Relaxed structures from a DFT study of Ga on P's site at the perfect screw dislocation in InP (F-43m)

They can include metastable forms and reference structures, such as a clean host or a free molecule. Learned potentials proposed many of the starting structures, and made any amorphous part.

The defect in the dipole's cell (GaIn288P287, charge +1, net moment 1 μB), relaxed in r2SCAN:
576
Lattice="22.1075 -20.4519 2.0873 21.4886 20.4519 -2.0897 0 0 16.707" pbc="T T T"
In 31.322 10.656 -1.026
P 14.406 9.702 -0.792
P 28.897 9.862 -0.796
In 14.395 7.148 -0.701
P 26.488 6.452 -0.607
P 21.651 9.806 -0.571
In 16.808 10.583 -0.636
In 24.057 10.684 -0.616
P 16.81 13.14 -0.605
In 26.462 14.118 -0.643
P 19.253 6.372 -0.543
In 21.655 7.252 -0.525
P 24.054 13.24 -0.543
In 19.212 14.02 -0.511
In 19.276 3.822 -0.383
P 19.19 16.574 -0.35
In 21.587 17.463 -0.328
In 42.364 0.417 0.023
In 24.172 0.461 -0.048
P 21.493 20.009 -0.03
In 6.021 0.5 0.105
P 26.792 -3.772 0.418
In 14.702 -3.076 0.413
P 5.915 3.038 0.415
In 37.422 3.76 0.444
In 29.213 -2.892 0.492
P 35.004 2.856 0.627
P 12.35 -4.044 0.738
In 8.325 3.845 0.679
In 12.289 -6.56 0.817
P 8.328 6.412 0.784
P 31.636 -7.224 0.864
In 32.557 7.239 0.91
P 10.754 9.767 1.021
P 32.551 9.797 1.025
In 10.747 7.201 1.134
P 9.84 -7.241 1.182
In 34.049 -6.431 1.249
In 30.033 3.978 1.337
P 30.114 6.509 1.265
In 13.183 10.555 1.259
In 27.687 10.721 1.319
P 34.024 -3.849 1.37
P 13.231 2.883 1.38
P 15.621 6.323 1.42
P 27.696 13.279 1.411
P 11.151 -0.614 1.521
In 18.026 7.196 1.53
In 25.269 7.296 1.489
P 18.025 9.753 1.466
P 25.278 9.85 1.463
In 20.429 10.631 1.519
In 15.595 13.984 1.473
P 4.946 -3.778 1.639
In 7.345 -2.873 1.562
P 27.677 3.072 1.641
In 15.628 3.767 1.583
P 22.869 6.411 1.572
P 20.424 13.187 1.573
In 22.827 14.067 1.564
In 36.442 -3.05 1.651
P 20.489 2.964 1.736
In 22.881 3.859 1.724
P 22.796 16.619 1.74
P 36.264 -0.494 2.013
In 13.46 0.377 2.004
In 27.711 0.544 1.998
P 18.198 -0.473 2.111
P 25.365 -0.405 2.084
In 20.583 0.421 2.06
In 38.705 0.383 2.101
In 2.382 0.459 2.079
P 7.239 -0.353 2.17
P 20.802 -17.487 2.401
In 23.205 -16.598 2.41
P 23.119 -3.83 2.396
In 18.286 -3.02 2.386
P 15.887 -3.895 2.526
In 25.521 -2.949 2.453
P 38.647 2.923 2.5
In 4.716 3.877 2.521
P 23.181 -14.043 2.563
In 18.336 -13.255 2.602
In 25.589 -13.175 2.644
In 20.742 -9.822 2.613
P 20.737 -7.263 2.559
In 23.143 -6.387 2.57
P 15.92 -14.128 2.704
P 18.332 -10.696 2.666
P 25.592 -10.612 2.673
P 28.008 -7.175 2.728
In 15.897 -6.449 2.665
P 30.45 -3.745 2.73
In 11.039 -3.017 2.697
In 28 -9.741 2.817
P 9.552 3.121 2.839
In 33.834 3.785 2.814
In 13.489 -9.852 2.882
P 13.491 -7.3 2.921
In 30.432 -6.341 2.909
P 33.775 6.345 2.947
In 9.485 0.587 3.09
In 31.332 10.68 3.151
P 35.305 -7.344 3.314
In 8.629 -6.323 3.315
P 11.986 6.336 3.272
P 31.359 3.127 3.356
In 11.988 3.766 3.393
In 28.882 7.334 3.373
P 14.396 9.733 3.387
P 28.902 9.881 3.389
P 8.665 -3.752 3.515
In 32.831 -3.099 3.532
In 14.399 7.173 3.478
In 16.805 10.592 3.54
In 26.458 14.108 3.53
P 19.242 6.352 3.636
P 26.483 6.464 3.579
P 21.646 9.795 3.607
In 24.051 10.676 3.564
P 16.804 13.15 3.571
P 24.051 13.232 3.633
P 37.698 -3.909 3.702
P 16.853 2.909 3.719
In 26.465 3.918 3.735
In 21.644 7.239 3.655
In 19.209 14.027 3.667
In 40.094 -3.022 3.838
In 3.707 -2.945 3.773
P 24.089 3.009 3.834
In 19.257 3.797 3.799
P 19.183 16.583 3.831
In 21.581 17.473 3.854
P 40.008 -0.473 4.118
P 28.892 -0.408 4.15
In 16.894 0.374 4.138
In 24.159 0.465 4.139
In 31.068 0.781 4.12
P 3.536 -0.412 4.156
P 21.794 -0.447 4.159
In 35.289 0.409 4.246
In 42.398 0.42 4.163
In 5.909 0.457 4.244
P 21.476 20.019 4.158
P 14.457 -0.492 4.25
P 24.422 -17.449 4.479
In 19.573 -16.648 4.512
P 19.501 -3.878 4.482
In 21.896 -2.993 4.462
In 19.522 -6.431 4.644
P 26.736 -3.792 4.603
In 14.637 -3.036 4.588
P 5.941 3.019 4.593
In 37.444 3.786 4.644
P 19.551 -14.091 4.676
P 26.801 -14.02 4.738
In 21.961 -13.213 4.657
P 21.956 -10.654 4.705
In 24.366 -9.784 4.748
P 17.118 -7.305 4.737
P 24.359 -7.223 4.68
In 29.149 -2.96 4.736
In 14.714 -13.28 4.83
In 17.121 -9.859 4.768
In 26.768 -6.358 4.786
P 32.998 -0.662 4.825
P 35.034 2.904 4.846
In 29.21 -13.174 4.926
P 14.713 -10.728 4.925
P 29.211 -10.617 4.921
P 12.195 -3.776 4.888
In 8.325 3.96 4.901
P 31.642 -7.257 5.041
In 12.233 -6.367 4.987
P 8.315 6.492 4.974
In 32.554 7.227 5.087
In 31.634 -9.822 5.155
P 10.755 9.778 5.2
P 32.546 9.786 5.195
In 10.755 7.215 5.308
P 9.834 -7.208 5.364
In 34.094 -6.588 5.4
P 30.118 6.466 5.424
P 34.16 -4.059 5.493
In 30.07 3.933 5.543
In 13.182 10.563 5.461
In 27.673 10.72 5.499
P 13.212 2.819 5.591
P 15.613 6.297 5.592
P 18.022 9.747 5.638
P 25.268 9.846 5.644
P 27.676 13.27 5.594
In 7.366 -2.918 5.714
In 18.017 7.186 5.705
In 25.261 7.293 5.676
In 20.427 10.63 5.694
P 20.427 13.188 5.747
In 15.596 13.975 5.661
In 22.832 14.073 5.739
P 4.953 -3.793 5.811
In 36.519 -3.083 5.811
P 27.689 3.036 5.811
In 15.613 3.734 5.77
P 22.863 6.408 5.752
P 20.488 2.961 5.914
In 22.879 3.856 5.912
P 22.809 16.628 5.912
In 9.46 0.549 6.041
P 18.194 -0.487 6.21
P 36.574 -0.54 6.19
In 20.573 0.415 6.204
In 27.686 0.499 6.214
P 7.118 -0.413 6.299
P 25.329 -0.416 6.262
In 38.911 0.4 6.271
In 2.378 0.459 6.291
In 13.354 0.339 6.437
In 18.27 -3.029 6.545
P 20.802 -17.488 6.572
In 23.203 -16.605 6.58
P 23.103 -3.837 6.585
P 23.181 -14.05 6.737
P 20.73 -7.265 6.744
P 15.874 -3.912 6.658
In 25.5 -2.955 6.653
P 38.686 2.926 6.677
In 4.713 3.875 6.671
In 18.339 -13.246 6.783
In 25.589 -13.18 6.822
P 25.582 -10.624 6.848
In 20.74 -9.821 6.795
In 15.892 -6.465 6.823
In 23.136 -6.393 6.754
P 15.926 -14.112 6.899
P 18.33 -10.69 6.851
P 27.988 -7.217 6.9
P 30.422 -3.832 6.891
In 13.482 -9.861 7.018
In 27.995 -9.777 6.99
P 13.478 -7.306 7.016
P 9.54 2.982 6.969
In 33.734 3.78 7.029
In 30.409 -6.398 7.084
In 11.044 -3.127 7.13
P 32.978 -0.666 7.064
P 33.765 6.345 7.13
In 31.32 10.653 7.328
P 11.969 6.329 7.445
P 35.297 -7.335 7.542
In 8.606 -6.345 7.507
In 32.858 -3.194 7.476
P 31.325 2.969 7.534
In 11.938 3.765 7.545
In 28.879 7.314 7.534
P 11.15 -0.613 7.612
In 14.395 7.143 7.65
P 14.408 9.696 7.554
P 28.893 9.86 7.553
P 8.614 -3.789 7.729
In 16.808 10.58 7.718
In 24.051 10.688 7.743
P 16.812 13.137 7.75
In 26.457 14.124 7.712
P 19.249 6.37 7.814
P 26.483 6.437 7.75
In 21.65 7.252 7.834
P 21.647 9.807 7.786
P 24.05 13.244 7.814
In 19.212 14.019 7.844
P 37.695 -3.922 7.909
In 3.72 -2.929 7.944
P 16.883 2.923 7.903
In 26.492 3.885 7.919
In 40.087 -3.029 8.028
P 24.097 3.002 8.014
In 19.274 3.819 7.977
P 19.192 16.574 8.009
In 21.588 17.465 8.029
In 35.189 0.341 8.171
P 3.619 -0.393 8.34
P 21.751 -0.441 8.342
P 28.886 -0.439 8.284
In 17.1 0.397 8.312
In 24.132 0.457 8.324
P 21.491 20.009 8.336
P 14.77 -0.539 8.402
P 40.021 -0.485 8.359
In 42.397 0.421 8.372
In 6.021 0.499 8.461
In 31.22 0.548 8.523
In 21.873 -2.988 8.642
P 24.417 -17.445 8.657
In 19.596 -16.633 8.694
P 19.475 -3.871 8.659
In 21.969 -13.211 8.832
In 19.507 -6.426 8.823
P 26.739 -3.815 8.775
In 14.702 -3.078 8.767
P 5.914 3.037 8.77
In 37.412 3.751 8.801
P 19.561 -14.082 8.851
P 26.803 -14.02 8.916
P 21.958 -10.656 8.881
In 17.106 -9.852 8.948
In 24.367 -9.789 8.927
P 17.098 -7.294 8.917
P 24.357 -7.232 8.858
In 29.147 -2.949 8.884
In 14.697 -13.259 9.015
In 26.766 -6.372 8.961
P 35.005 2.828 8.981
In 8.324 3.842 9.034
In 29.207 -13.156 9.137
P 14.687 -10.696 9.103
P 29.213 -10.602 9.112
P 12.35 -4.046 9.091
P 8.327 6.408 9.14
P 31.64 -7.246 9.223
In 12.288 -6.563 9.171
In 31.643 -9.813 9.34
In 32.551 7.24 9.266
P 10.752 9.76 9.379
P 32.551 9.798 9.378
P 9.839 -7.243 9.535
In 10.746 7.196 9.489
In 34.054 -6.446 9.58
In 30.125 3.951 9.642
P 30.116 6.488 9.585
In 13.183 10.545 9.604
P 34.051 -3.869 9.656
P 13.229 2.883 9.734
In 27.683 10.727 9.666
P 15.618 6.325 9.776
In 25.27 7.293 9.842
P 18.021 9.755 9.823
P 25.277 9.849 9.815
P 27.694 13.283 9.761
In 15.588 13.985 9.823
In 7.343 -2.871 9.917
P 11.15 -0.614 9.875
In 15.626 3.768 9.939
P 22.869 6.41 9.927
In 18.023 7.198 9.886
In 20.425 10.633 9.876
P 20.419 13.189 9.932
In 22.823 14.069 9.922
P 4.943 -3.773 9.996
In 36.467 -3.053 9.98
P 27.744 3.011 9.979
P 20.49 2.963 10.095
In 22.884 3.856 10.086
P 22.792 16.62 10.1
P 36.329 -0.504 10.306
P 25.342 -0.42 10.432
In 13.46 0.377 10.359
In 20.58 0.42 10.43
In 27.717 0.449 10.363
In 38.743 0.386 10.428
In 2.381 0.458 10.439
P 18.196 -0.473 10.472
P 7.237 -0.352 10.526
In 18.284 -3.021 10.745
P 20.811 -17.485 10.755
In 23.211 -16.597 10.764
P 23.103 -3.84 10.752
In 25.503 -2.957 10.817
P 38.655 2.923 10.849
P 23.181 -14.044 10.917
P 20.729 -7.269 10.914
In 23.135 -6.394 10.926
P 15.886 -3.897 10.882
In 4.716 3.876 10.876
In 18.331 -13.26 10.956
In 25.589 -13.178 10.998
P 18.327 -10.701 11.02
P 25.588 -10.618 11.027
In 20.737 -9.826 10.968
In 15.896 -6.45 11.02
P 15.918 -14.137 11.061
P 28.003 -7.191 11.08
P 30.466 -3.78 11.054
In 11.04 -3.017 11.05
In 13.489 -9.854 11.236
In 27.996 -9.751 11.171
P 9.551 3.121 11.194
In 33.788 3.79 11.176
P 13.491 -7.301 11.274
In 30.424 -6.351 11.261
P 33.787 6.355 11.296
In 9.485 0.586 11.444
In 31.297 0.595 11.394
In 31.332 10.685 11.501
P 35.305 -7.358 11.649
P 11.984 6.337 11.629
In 8.629 -6.322 11.667
P 31.354 3.127 11.71
In 11.987 3.766 11.748
In 28.886 7.337 11.693
P 14.389 9.74 11.743
P 28.903 9.884 11.726
In 32.881 -3.098 11.79
In 14.396 7.179 11.833
P 8.666 -3.751 11.868
P 26.494 6.446 11.917
In 16.799 10.598 11.896
In 24.052 10.676 11.916
P 16.793 13.157 11.929
In 26.459 14.106 11.884
In 26.509 3.89 12.041
P 19.242 6.355 11.991
In 21.645 7.241 12.009
P 21.647 9.796 11.961
P 24.051 13.231 11.987
In 19.199 14.031 12.023
P 37.687 -3.91 12.053
In 3.703 -2.945 12.132
P 16.852 2.912 12.075
In 40.081 -3.023 12.192
P 24.115 3.008 12.183
In 19.256 3.799 12.154
P 19.167 16.587 12.191
In 21.568 17.473 12.213
P 29.075 -0.338 12.446
P 39.983 -0.474 12.483
P 3.533 -0.412 12.518
P 21.812 -0.443 12.523
In 16.894 0.377 12.497
In 35.281 0.366 12.512
In 42.379 0.418 12.526
In 24.183 0.465 12.5
P 21.459 20.018 12.521
P 14.457 -0.49 12.606
In 5.906 0.457 12.601
P 33.001 -0.707 12.719
P 24.423 -17.449 12.835
P 19.505 -3.875 12.84
In 21.901 -2.99 12.822
In 19.576 -16.645 12.864
P 26.77 -3.777 12.942
In 14.638 -3.034 12.943
P 5.941 3.019 12.949
P 19.555 -14.088 13.028
In 21.964 -13.209 13.011
P 24.368 -7.216 13.032
In 19.526 -6.428 13.001
In 29.18 -2.876 13.021
In 37.434 3.78 12.99
P 26.8 -14.021 13.093
P 21.959 -10.65 13.058
In 17.125 -9.855 13.123
In 24.369 -9.777 13.101
P 17.122 -7.3 13.092
In 26.778 -6.34 13.133
In 14.718 -13.273 13.185
P 12.197 -3.773 13.241
P 35.035 2.877 13.172
In 29.209 -13.176 13.282
P 14.718 -10.722 13.279
P 29.207 -10.62 13.276
In 12.234 -6.364 13.34
In 8.324 3.961 13.256
P 8.315 6.493 13.33
P 31.64 -7.262 13.393
In 32.557 7.245 13.426
In 31.629 -9.821 13.51
P 32.553 9.803 13.546
P 10.753 9.783 13.556
P 9.835 -7.204 13.716
In 34.099 -6.611 13.744
In 10.754 7.219 13.664
P 34.145 -4.108 13.807
In 30.081 3.986 13.793
P 30.114 6.518 13.755
In 13.179 10.571 13.824
In 27.68 10.71 13.847
P 13.211 2.821 13.945
P 15.611 6.303 13.947
P 27.679 13.263 13.945
In 25.273 7.287 14.011
P 18.02 9.75 13.991
P 25.274 9.841 13.991
In 20.426 10.632 14.047
In 15.583 13.986 14.02
In 7.367 -2.919 14.067
P 27.72 3.055 14.149
In 15.612 3.74 14.124
P 22.871 6.409 14.101
In 18.016 7.19 14.058
P 20.425 13.19 14.098
In 22.831 14.072 14.092
P 4.954 -3.795 14.165
In 36.473 -3.098 14.155
In 22.888 3.856 14.249
P 20.494 2.964 14.264
P 22.808 16.627 14.263
In 9.46 0.55 14.395
P 36.493 -0.551 14.548
In 27.785 0.508 14.484
P 18.202 -0.482 14.565
P 25.413 -0.399 14.609
In 20.582 0.418 14.56
In 38.847 0.383 14.637
In 2.366 0.458 14.649
P 7.12 -0.414 14.652
In 13.352 0.34 14.791
P 20.799 -17.488 14.926
In 23.201 -16.604 14.935
P 23.132 -3.823 14.937
In 18.274 -3.024 14.901
P 15.879 -3.907 15.013
In 25.537 -2.943 14.991
P 38.675 2.92 15.027
In 4.711 3.877 15.026
P 23.182 -14.048 15.091
In 18.342 -13.245 15.135
In 20.747 -9.815 15.148
P 20.743 -7.256 15.098
In 23.15 -6.381 15.106
Ga 32.959 -0.692 15.086
In 25.589 -13.175 15.176
P 18.337 -10.687 15.204
P 25.585 -10.616 15.202
P 27.998 -7.2 15.248
In 15.897 -6.459 15.177
P 30.457 -3.788 15.205
P 15.932 -14.114 15.25
In 27.998 -9.763 15.342
P 9.541 2.983 15.323
In 33.798 3.824 15.343
In 13.488 -9.85 15.369
P 13.483 -7.296 15.369
In 30.416 -6.356 15.422
In 11.044 -3.127 15.483
P 33.782 6.383 15.473
In 32.933 -3.174 15.831
In 31.071 0.809 15.846
P 11.97 6.332 15.799
P 35.286 -7.328 15.91
In 8.607 -6.346 15.86
P 31.308 3.286 15.907
In 11.938 3.767 15.899
In 28.89 7.315 15.889
P 11.149 -0.613 15.966
P 8.615 -3.79 16.082
In 26.482 3.904 16.224
P 37.661 -3.909 16.27
In 3.72 -2.932 16.296
P 16.885 2.925 16.253
In 40.06 -3.03 16.387
P 24.098 3.006 16.358
In 35.093 0.331 16.586
P 39.977 -0.484 16.726
P 3.62 -0.394 16.69
P 21.783 -0.433 16.69
P 28.98 -0.339 16.703
In 17.099 0.4 16.662
P 14.769 -0.537 16.754
P 24.414 -17.445 17.012
In 19.587 -16.636 17.045
P 19.489 -3.863 17.011
In 21.89 -2.981 16.99
P 19.563 -14.083 17.205
In 21.97 -13.206 17.186
P 21.967 -10.648 17.235
P 24.379 -7.212 17.211
In 19.517 -6.418 17.175
P 26.804 -14.017 17.27
In 17.117 -9.841 17.3
In 24.376 -9.773 17.28
P 17.108 -7.284 17.27
In 26.79 -6.339 17.308
In 14.714 -13.236 17.361
In 29.207 -13.15 17.491
P 14.698 -10.678 17.454
P 29.214 -10.594 17.464
In 31.641 -9.796 17.692
